Relaxed structures from a DFT study of these cases:
- H2O adsorbed on a full inhibitor layer of ethanol (bound by EtOH → C2H5O* + ½ H2; 6.7 per nm²) on bare TiN(100)
- the reaction C2H5O* + H2O → EtOH + OH* at a full inhibitor layer of ethanol (bound by EtOH → C2H5O* + ½ H2; 6.7 per nm²) on bare TiN(100)

They can include metastable forms and reference structures, such as a clean host or a free molecule. Learned potentials proposed many of the starting structures, and made any amorphous part.

A slab (C22H56N80O12Ti80), relaxed in r2SCAN+rVV10 with the first 80 atoms held:
250
Lattice="13.3585 0 0 0 13.3585 0 0 0 27.5" pbc="T T F"
N 0 0 6
N 6.679 0 6
Ti 4.676 0.668 6
Ti 11.355 0.668 6
N 2.672 1.336 6
N 9.351 1.336 6
Ti 0.668 2.004 6
Ti 7.347 2.004 6
N 5.343 2.672 6
N 12.023 2.672 6
Ti 3.34 3.34 6
Ti 10.019 3.34 6
N 1.336 4.008 6
N 8.015 4.008 6
Ti 6.011 4.676 6
Ti 12.691 4.676 6
N 4.008 5.343 6
N 10.687 5.343 6
Ti 2.004 6.011 6
Ti 8.683 6.011 6
N 0 6.679 6
N 6.679 6.679 6
Ti 4.676 7.347 6
Ti 11.355 7.347 6
N 2.672 8.015 6
N 9.351 8.015 6
Ti 0.668 8.683 6
Ti 7.347 8.683 6
N 5.343 9.351 6
N 12.023 9.351 6
Ti 3.34 10.019 6
Ti 10.019 10.019 6
N 1.336 10.687 6
N 8.015 10.687 6
Ti 6.011 11.355 6
Ti 12.691 11.355 6
N 4.008 12.023 6
N 10.687 12.023 6
Ti 2.004 12.691 6
Ti 8.683 12.691 6
Ti 0 0 8.112
Ti 6.679 0 8.112
N 4.676 0.668 8.112
N 11.355 0.668 8.112
Ti 2.672 1.336 8.112
Ti 9.351 1.336 8.112
N 0.668 2.004 8.112
N 7.347 2.004 8.112
Ti 5.343 2.672 8.112
Ti 12.023 2.672 8.112
N 3.34 3.34 8.112
N 10.019 3.34 8.112
Ti 1.336 4.008 8.112
Ti 8.015 4.008 8.112
N 6.011 4.676 8.112
N 12.691 4.676 8.112
Ti 4.008 5.343 8.112
Ti 10.687 5.343 8.112
N 2.004 6.011 8.112
N 8.683 6.011 8.112
Ti 0 6.679 8.112
Ti 6.679 6.679 8.112
N 4.676 7.347 8.112
N 11.355 7.347 8.112
Ti 2.672 8.015 8.112
Ti 9.351 8.015 8.112
N 0.668 8.683 8.112
N 7.347 8.683 8.112
Ti 5.343 9.351 8.112
Ti 12.023 9.351 8.112
N 3.34 10.019 8.112
N 10.019 10.019 8.112
Ti 1.336 10.687 8.112
Ti 8.015 10.687 8.112
N 6.011 11.355 8.112
N 12.691 11.355 8.112
Ti 4.008 12.023 8.112
Ti 10.687 12.023 8.112
N 2.004 12.691 8.112
N 8.683 12.691 8.112
N 0.005 0 10.233
Ti 4.665 0.641 10.22
Ti 11.346 0.672 10.22
N 9.349 1.337 10.242
Ti 0.672 2.001 10.222
Ti 7.347 2 10.228
N 5.345 2.673 10.244
Ti 3.342 3.336 10.222
Ti 10.029 3.373 10.224
N 1.333 4.015 10.235
Ti 12.659 4.639 10.211
Ti 6.02 4.712 10.222
Ti 2.034 6.029 10.218
Ti 8.669 5.978 10.223
N 0.005 6.676 10.239
Ti 4.666 7.32 10.22
Ti 11.339 7.316 10.219
N 9.353 8.015 10.24
Ti 0.709 8.706 10.201
Ti 7.353 8.675 10.227
N 12.018 9.344 10.237
Ti 3.313 10.033 10.228
Ti 9.996 10.067 10.205
Ti 6.031 11.39 10.224
Ti 12.698 11.356 10.212
Ti 2.028 12.689 10.221
Ti 8.672 12.661 10.222
N 6.68 0.008 10.263
N 2.673 1.337 10.256
N 12.019 2.663 10.258
N 8.012 4 10.262
N 4.011 5.338 10.266
N 10.682 5.345 10.265
N 6.68 6.686 10.262
N 2.681 8.021 10.26
N 5.339 9.355 10.253
N 1.334 10.697 10.253
N 8.008 10.681 10.263
N 4.014 12.017 10.267
N 10.689 12.029 10.259
Ti 13.351 0.008 12.209
Ti 9.356 1.338 12.211
Ti 5.343 2.669 12.212
Ti 1.331 3.994 12.212
Ti 13.349 6.69 12.205
Ti 9.359 8.014 12.215
Ti 5.355 9.347 12.214
Ti 12.029 9.357 12.202
N 4.673 0.689 12.312
N 11.356 0.672 12.304
N 0.665 2.004 12.298
N 7.348 2.004 12.303
N 3.334 3.329 12.309
N 10.024 3.323 12.313
N 6.016 4.666 12.307
N 12.702 4.674 12.311
N 1.988 6.01 12.322
N 8.68 6.022 12.306
N 4.674 7.363 12.314
N 11.366 7.366 12.328
N 0.644 8.67 12.286
N 7.349 8.683 12.307
N 3.344 10.009 12.3
N 10.037 10.004 12.324
N 6.025 11.343 12.302
N 12.692 11.354 12.307
N 1.989 12.698 12.309
N 8.686 12.702 12.308
Ti 10.711 5.333 12.525
Ti 3.99 5.35 12.541
Ti 2.669 8.021 12.506
Ti 3.999 12.035 12.533
Ti 6.695 0.004 12.585
Ti 2.67 1.351 12.578
Ti 12.027 2.658 12.605
Ti 8.004 4.009 12.568
Ti 6.689 6.683 12.582
Ti 1.311 10.697 12.568
Ti 8.012 10.682 12.575
Ti 10.705 12.011 12.558
O 4.06 11.888 14.336
O 6.659 0.12 14.382
O 2.523 1.3 14.386
O 12.079 2.634 14.4
O 8.044 3.894 14.373
O 4.003 5.179 14.355
O 10.715 5.495 14.359
O 6.647 6.796 14.381
O 2.511 8.047 14.372
O 1.283 10.549 14.385
O 8.059 10.575 14.381
O 10.718 12.151 14.363
H 10.203 7.458 14.662
H 1.781 9.751 14.656
H 10.395 0.756 14.839
H 4.376 3.22 14.814
H 0.639 7.33 14.85
H 4.304 9.905 14.784
H 0.007 4.904 14.935
H 0.645 0.768 15.014
H 1.166 3.54 15.058
H 2.004 6.213 15.114
H 1.878 12.846 15.091
H 6.193 1.917 15.234
H 8.449 2.048 15.154
H 9.788 3.215 15.176
C 4.6 4.231 15.2
H 5.688 4.375 15.181
H 9.037 6.251 15.247
C 10.11 6.469 15.158
C 1.693 7.259 15.199
H 6.176 8.591 15.238
H 8.489 8.772 15.237
C 4.553 10.899 15.198
H 5.648 10.989 15.239
C 1.703 0.555 15.258
H 4.917 0.681 15.282
C 8.708 3.106 15.325
H 4.917 7.34 15.317
H 9.79 9.986 15.286
C 10.218 13.109 15.258
C 5.997 0.844 15.386
C 5.998 7.515 15.397
C 8.705 9.842 15.385
H 9.133 12.965 15.355
C 0.309 4.041 15.529
C 12.495 3.091 15.654
H 11.655 3.606 16.136
H 12.756 2.224 16.275
H 11.835 6.804 16.41
H 0.63 4.396 16.512
C 10.775 6.563 16.518
H 2.851 10.928 16.515
H 11.991 13.161 16.478
H 2.987 4.132 16.628
C 4.058 4.338 16.612
C 1.768 7.722 16.64
C 3.937 11.011 16.579
C 10.916 13.008 16.6
C 1.984 0.922 16.701
C 8.318 3.511 16.733
H 1.414 8.75 16.744
C 6.478 0.423 16.761
C 6.517 7.105 16.762
C 8.241 10.273 16.763
H 7.542 0.638 16.886
H 3.032 0.728 16.937
H 1.781 1.978 16.89
H 7.249 3.364 16.902
H 8.548 4.564 16.903
H 6.402 6.03 16.904
H 7.576 7.35 16.869
H 7.17 10.098 16.886
H 8.434 11.335 16.915
H 6.328 12.711 16.903
H 4.224 5.339 17.014
H 2.8 7.673 16.992
H 4.184 11.97 17.037
H 10.76 12.023 17.044
H 10.69 5.616 17.056
H 10.304 7.344 17.121
H 4.313 10.213 17.225
H 10.531 0.407 17.288
H 4.555 3.614 17.265
H 1.155 7.081 17.279
H 1.365 0.32 17.371
H 5.926 0.96 17.537
H 8.866 2.912 17.466
H 5.964 7.624 17.55
H 8.771 9.709 17.535
